Relaxed structures: Nb10Si7

In Nb10Si7, one Si atom in 14 (6-fold site) was replaced by Zn, Ga or As. All runs used one cell of 34 atoms, in which the atoms and the lattice relaxed.

Nb10Si7 (P-31m), relaxed in HISS:
{"group": "P-31m", "cell": {"a": 7.629, "c": 5.279}, "sites": [["Nb", "2c", "1/3", "2/3", 0], ["Nb", "2d", "1/3", "2/3", 0.5], ["Nb", "6k", 0, 0.2611, 0.2662], ["Si", "1a", 0, 0, 0], ["Si", "6k", 0, 0.3932, 0.7525]]}

Zn substituting for Si (6-fold site) in Nb10Si7 (P-31m), 1 in 14, relaxed in r2SCAN:
{"group": "P-31m", "cell": {"a": 7.672, "c": 10.676}, "sites": [["Nb", "2c", "1/3", "2/3", 0], ["Nb", "2d", "1/3", "2/3", 0.5], ["Nb", "4h", "1/3", "2/3", 0.2493], ["Nb", "6k", 0, 0.2605, 0.6322], ["Nb", "6k", 0, 0.2665, 0.1367], ["Si", "1b", 0, 0, 0.5], ["Si", "6k", 0, 0.3877, 0.8779], ["Si", "6k", 0, 0.3938, 0.3761], ["Zn", "1a", 0, 0, 0]]}

Zn substituting for Si (6-fold site) in Nb10Si7 (P-31m), 1 in 14, relaxed in PBEsol:
{"group": "P-31m", "cell": {"a": 7.629, "c": 10.61}, "sites": [["Nb", "2c", "1/3", "2/3", 0], ["Nb", "2d", "1/3", "2/3", 0.5], ["Nb", "4h", "1/3", "2/3", 0.2493], ["Nb", "6k", 0, 0.2608, 0.6327], ["Nb", "6k", 0, 0.2664, 0.1369], ["Si", "1b", 0, 0, 0.5], ["Si", "6k", 0, 0.3878, 0.8783], ["Si", "6k", 0, 0.3933, 0.3767], ["Zn", "1a", 0, 0, 0]]}

Zn substituting for Si (6-fold site) in Nb10Si7 (P-31m), 1 in 14, relaxed in r2SCAN+SOC:
{"group": "P-31m", "cell": {"a": 7.672, "c": 10.677}, "sites": [["Nb", "2c", "1/3", "2/3", 0], ["Nb", "2d", "1/3", "2/3", 0.5], ["Nb", "4h", "1/3", "2/3", 0.2493], ["Nb", "6k", 0, 0.2605, 0.6322], ["Nb", "6k", 0, 0.2664, 0.1368], ["Si", "1b", 0, 0, 0.5], ["Si", "6k", 0, 0.3878, 0.8778], ["Si", "6k", 0, 0.3938, 0.3761], ["Zn", "1a", 0, 0, 0]]}

Zn substituting for Si (6-fold site) in Nb10Si7 (P-31m), 1 in 14, relaxed in HSE06:
{"group": "P-31m", "cell": {"a": 7.642, "c": 10.639}, "sites": [["Nb", "2c", "1/3", "2/3", 0], ["Nb", "2d", "1/3", "2/3", 0.5], ["Nb", "4h", "1/3", "2/3", 0.2492], ["Nb", "6k", 0, 0.2598, 0.6321], ["Nb", "6k", 0, 0.2668, 0.1374], ["Si", "1b", 0, 0, 0.5], ["Si", "6k", 0, 0.3874, 0.8779], ["Si", "6k", 0, 0.3942, 0.3761], ["Zn", "1a", 0, 0, 0]]}

Zn substituting for Si (6-fold site) in Nb10Si7 (P-31m), 1 in 14, relaxed in HISS:
{"group": "P-31m", "cell": {"a": 7.621, "c": 10.608}, "sites": [["Nb", "2c", "1/3", "2/3", 0], ["Nb", "2d", "1/3", "2/3", 0.5], ["Nb", "4h", "1/3", "2/3", 0.2492], ["Nb", "6k", 0, 0.2593, 0.632], ["Nb", "6k", 0, 0.2665, 0.1374], ["Si", "1b", 0, 0, 0.5], ["Si", "6k", 0, 0.3875, 0.8778], ["Si", "6k", 0, 0.3945, 0.376], ["Zn", "1a", 0, 0, 0]]}

Ga substituting for Si (6-fold site) in Nb10Si7 (P-31m), 1 in 14, relaxed in r2SCAN:
{"group": "P-31m", "cell": {"a": 7.682, "c": 10.668}, "sites": [["Ga", "1a", 0, 0, 0], ["Nb", "2c", "1/3", "2/3", 0], ["Nb", "2d", "1/3", "2/3", 0.5], ["Nb", "4h", "1/3", "2/3", 0.2496], ["Nb", "6k", 0, 0.2608, 0.6322], ["Nb", "6k", 0, 0.2664, 0.1363], ["Si", "1b", 0, 0, 0.5], ["Si", "6k", 0, 0.3894, 0.8769], ["Si", "6k", 0, 0.3938, 0.3765]]}

Ga substituting for Si (6-fold site) in Nb10Si7 (P-31m), 1 in 14, relaxed in PBEsol:
{"group": "P-31m", "cell": {"a": 7.638, "c": 10.603}, "sites": [["Ga", "1a", 0, 0, 0], ["Nb", "2c", "1/3", "2/3", 0], ["Nb", "2d", "1/3", "2/3", 0.5], ["Nb", "4h", "1/3", "2/3", 0.2496], ["Nb", "6k", 0, 0.2611, 0.6327], ["Nb", "6k", 0, 0.2665, 0.1364], ["Si", "1b", 0, 0, 0.5], ["Si", "6k", 0, 0.3892, 0.8774], ["Si", "6k", 0, 0.3933, 0.377]]}

Ga substituting for Si (6-fold site) in Nb10Si7 (P-31m), 1 in 14, relaxed in r2SCAN+SOC:
{"group": "P-31m", "cell": {"a": 7.682, "c": 10.668}, "sites": [["Ga", "1a", 0, 0, 0], ["Nb", "2c", "1/3", "2/3", 0], ["Nb", "2d", "1/3", "2/3", 0.5], ["Nb", "4h", "1/3", "2/3", 0.2496], ["Nb", "6k", 0, 0.2609, 0.6322], ["Nb", "6k", 0, 0.2663, 0.1364], ["Si", "1b", 0, 0, 0.5], ["Si", "6k", 0, 0.3894, 0.8769], ["Si", "6k", 0, 0.3937, 0.3765]]}

Ga substituting for Si (6-fold site) in Nb10Si7 (P-31m), 1 in 14, relaxed in HSE06:
{"group": "P-31m", "cell": {"a": 7.65, "c": 10.629}, "sites": [["Ga", "1a", 0, 0, 0], ["Nb", "2c", "1/3", "2/3", 0], ["Nb", "2d", "1/3", "2/3", 0.5], ["Nb", "4h", "1/3", "2/3", 0.2496], ["Nb", "6k", 0, 0.2603, 0.6324], ["Nb", "6k", 0, 0.2664, 0.1368], ["Si", "1b", 0, 0, 0.5], ["Si", "6k", 0, 0.3892, 0.877], ["Si", "6k", 0, 0.3941, 0.3764]]}

Ga substituting for Si (6-fold site) in Nb10Si7 (P-31m), 1 in 14, relaxed in HISS:
{"group": "P-31m", "cell": {"a": 7.63, "c": 10.597}, "sites": [["Ga", "1a", 0, 0, 0], ["Nb", "2c", "1/3", "2/3", 0], ["Nb", "2d", "1/3", "2/3", 0.5], ["Nb", "4h", "1/3", "2/3", 0.2496], ["Nb", "6k", 0, 0.2598, 0.6324], ["Nb", "6k", 0, 0.2661, 0.1367], ["Si", "1b", 0, 0, 0.5], ["Si", "6k", 0, 0.3893, 0.877], ["Si", "6k", 0, 0.3943, 0.3764]]}

As substituting for Si (6-fold site) in Nb10Si7 (P-31m), 1 in 14, relaxed in r2SCAN:
{"group": "P-31m", "cell": {"a": 7.694, "c": 10.644}, "sites": [["As", "1a", 0, 0, 0], ["Nb", "2c", "1/3", "2/3", 0], ["Nb", "2d", "1/3", "2/3", 0.5], ["Nb", "4h", "1/3", "2/3", 0.2502], ["Nb", "6k", 0, 0.2612, 0.6327], ["Nb", "6k", 0, 0.264, 0.135], ["Si", "1b", 0, 0, 0.5], ["Si", "6k", 0, 0.3937, 0.3768], ["Si", "6k", 0, 0.3942, 0.8745]]}

As substituting for Si (6-fold site) in Nb10Si7 (P-31m), 1 in 14, relaxed in PBEsol:
{"group": "P-31m", "cell": {"a": 7.65, "c": 10.576}, "sites": [["As", "1a", 0, 0, 0], ["Nb", "2c", "1/3", "2/3", 0], ["Nb", "2d", "1/3", "2/3", 0.5], ["Nb", "4h", "1/3", "2/3", 0.2502], ["Nb", "6k", 0, 0.2616, 0.6329], ["Nb", "6k", 0, 0.2639, 0.1349], ["Si", "1b", 0, 0, 0.5], ["Si", "6k", 0, 0.3931, 0.3772], ["Si", "6k", 0, 0.3938, 0.8751]]}

As substituting for Si (6-fold site) in Nb10Si7 (P-31m), 1 in 14, relaxed in r2SCAN+SOC:
{"group": "P-31m", "cell": {"a": 7.694, "c": 10.645}, "sites": [["As", "1a", 0, 0, 0], ["Nb", "2c", "1/3", "2/3", 0], ["Nb", "2d", "1/3", "2/3", 0.5], ["Nb", "4h", "1/3", "2/3", 0.2502], ["Nb", "6k", 0, 0.2613, 0.6326], ["Nb", "6k", 0, 0.2639, 0.135], ["Si", "1b", 0, 0, 0.5], ["Si", "6k", 0, 0.3937, 0.3768], ["Si", "6k", 0, 0.3943, 0.8744]]}

As substituting for Si (6-fold site) in Nb10Si7 (P-31m), 1 in 14, relaxed in HSE06:
{"group": "P-31m", "cell": {"a": 7.662, "c": 10.6}, "sites": [["As", "1a", 0, 0, 0], ["Nb", "2c", "1/3", "2/3", 0], ["Nb", "2d", "1/3", "2/3", 0.5], ["Nb", "4h", "1/3", "2/3", 0.2501], ["Nb", "6k", 0, 0.261, 0.6328], ["Nb", "6k", 0, 0.2636, 0.135], ["Si", "1b", 0, 0, 0.5], ["Si", "6k", 0, 0.3938, 0.3768], ["Si", "6k", 0, 0.3942, 0.8748]]}

As substituting for Si (6-fold site) in Nb10Si7 (P-31m), 1 in 14, relaxed in HISS:
{"group": "P-31m", "cell": {"a": 7.64, "c": 10.571}, "sites": [["As", "1a", 0, 0, 0], ["Nb", "2c", "1/3", "2/3", 0], ["Nb", "2d", "1/3", "2/3", 0.5], ["Nb", "4h", "1/3", "2/3", 0.2501], ["Nb", "6k", 0, 0.2606, 0.6328], ["Nb", "6k", 0, 0.2634, 0.1351], ["Si", "1b", 0, 0, 0.5], ["Si", "6k", 0, 0.394, 0.3768], ["Si", "6k", 0, 0.3943, 0.8748]]}
